Relaxed structures: P63/mmc RhTe(10-10) on F-43m BAs(110)

2 cells of RhTe(10-10) on 3 of BAs(110), with [0001] along [1-1-2]; the film is strained by +3.4% and +2.8% in the plane and −3.4% along its normal. The learned potential PET-MAD placed the film on the substrate, for up to three pairs of terminations. DFT then relaxed up to 6 Å on each side of the interface, with the rest of the substrate held and the rest of the film rigid, and the same atoms of each slab alone.

The interface (42 As, 42 B, 16 Rh and 16 Te atoms), relaxed in r2SCAN+rVV10:
116
Lattice="3.3803 4.7805 0 -6.7606 4.7805 0 0 0 50.4" pbc="T T F"
As -0.003 1.116 7.268
As -3.384 5.897 7.268
As -0.003 5.897 7.268
B -1.693 2.119 7.795
B -5.073 6.899 7.795
B -1.693 6.899 7.795
As -5.071 3.611 9.11
As -1.69 3.611 9.11
As 1.69 3.611 9.11
B -3.381 4.776 9.094
B -0.001 4.776 9.094
B -3.381 9.556 9.094
As 0.003 1.188 10.796
B -1.688 2.383 10.812
As -3.378 5.969 10.796
As 0.003 5.969 10.796
B -5.068 7.164 10.812
B -1.688 7.164 10.812
B 0 0 12.488
As -5.07 3.585 12.488
As -1.69 3.585 12.488
As 1.69 3.585 12.488
B -3.38 4.78 12.488
B 0 4.78 12.488
As 0 1.195 14.178
B -1.69 2.39 14.178
B 1.69 2.39 14.178
As -3.38 5.976 14.178
As 0 5.976 14.178
B -1.69 7.171 14.178
B 0 0 15.868
As -5.07 3.585 15.868
As -1.69 3.585 15.868
As 1.69 3.585 15.868
B -3.38 4.78 15.868
B 0 4.78 15.868
As 0 1.195 17.558
B -1.69 2.39 17.558
B 1.69 2.39 17.558
As -3.38 5.976 17.558
As 0 5.976 17.558
B -1.69 7.171 17.558
B 0 0 19.248
As -5.07 3.585 19.248
As -1.69 3.585 19.248
As 1.69 3.585 19.248
B -3.38 4.78 19.248
B 0 4.78 19.248
As 0 1.195 20.938
B -1.69 2.39 20.938
B 1.69 2.39 20.938
As -3.38 5.976 20.938
As 0 5.976 20.938
B -1.69 7.171 20.938
B 0 0 22.629
As -5.07 3.585 22.629
As -1.69 3.585 22.629
As 1.69 3.585 22.629
B -3.38 4.78 22.629
B 0 4.78 22.629
As 0 1.195 24.319
B -1.69 2.39 24.319
B 1.69 2.39 24.319
As -3.38 5.976 24.319
As 0 5.976 24.319
B -1.69 7.171 24.319
B 0 0.013 26.023
As -5.061 3.589 26.009
As -1.699 3.583 25.99
As 1.689 3.595 26.026
B -3.381 4.783 25.983
B -0.002 4.762 25.995
As -3.392 6.008 27.639
As -0.004 1.217 27.727
B -1.717 2.381 27.673
B 1.685 2.419 27.723
As 0.007 5.93 27.697
B -1.676 7.139 27.675
As -1.841 3.697 29.263
B -3.293 9.488 29.309
As -4.989 3.553 29.357
B -0.114 4.739 29.394
B -3.469 4.964 29.37
As 2.003 3.317 29.614
Rh -3.672 6.297 31.017
Rh 0.476 4.524 31.216
Te -2.564 2.254 31.377
Te -6.076 5.462 31.374
Rh -1.507 8.005 31.817
Rh -0.443 2.562 32.758
Te -1.437 5.146 33.038
Te -4.636 7.709 33.214
Te -4.689 3.834 34.388
Te -1.453 1.349 34.671
Rh -0.596 6.215 35.421
Rh -5.638 6.318 35.404
Rh -2.161 3.747 35.506
Rh -3.797 8.619 35.543
Te 0.316 3.828 36.58
Te -3.064 6.218 36.58
Te -3.062 2.631 37.775
Te -6.443 5.021 37.775
Rh -0.528 2.628 38.883
Rh -3.908 5.018 38.883
Rh 1.163 5.018 38.883
Rh -2.217 7.408 38.883
Te -1.371 5.022 39.864
Te -4.752 7.412 39.864
Te -1.372 1.438 41.2
Te -4.752 3.828 41.2
Rh -2.179 3.879 42.048
Rh -0.566 6.16 42.049
Rh -5.56 6.269 42.048
Rh -3.947 8.55 42.049
Te 0.317 3.828 43.217
Te -3.063 6.218 43.217

The strained slab of P63/mmc RhTe(10-10) alone (16 Rh and 16 Te atoms), relaxed in r2SCAN+rVV10:
32
Lattice="3.3803 4.7805 0 -6.7606 4.7805 0 0 0 25.6" pbc="T T F"
Te -3.084 2.633 6.779
Te -6.465 5.024 6.779
Rh -0.574 2.598 7.935
Rh -3.954 4.989 7.935
Rh 1.166 5.057 7.935
Rh -2.214 7.447 7.935
Te -1.394 5.023 8.791
Te -4.774 7.413 8.791
Te -1.394 1.437 10.103
Te -4.774 3.828 10.103
Rh -2.242 3.822 11.125
Rh -5.622 6.213 11.124
Rh -0.546 6.221 11.125
Rh -3.926 8.611 11.125
Te 0.297 3.828 12.202
Te -3.084 6.218 12.202
Te -3.082 2.631 13.398
Te -6.462 5.021 13.398
Rh -0.547 2.628 14.505
Rh -3.928 5.018 14.505
Rh 1.144 5.018 14.505
Rh -2.237 7.408 14.505
Te -1.391 5.022 15.487
Te -4.771 7.412 15.487
Te -1.392 1.438 16.823
Te -4.772 3.828 16.823
Rh -2.199 3.879 17.671
Rh -0.586 6.16 17.671
Rh -5.579 6.269 17.671
Rh -3.966 8.55 17.671
Te 0.297 3.828 18.84
Te -3.083 6.218 18.84
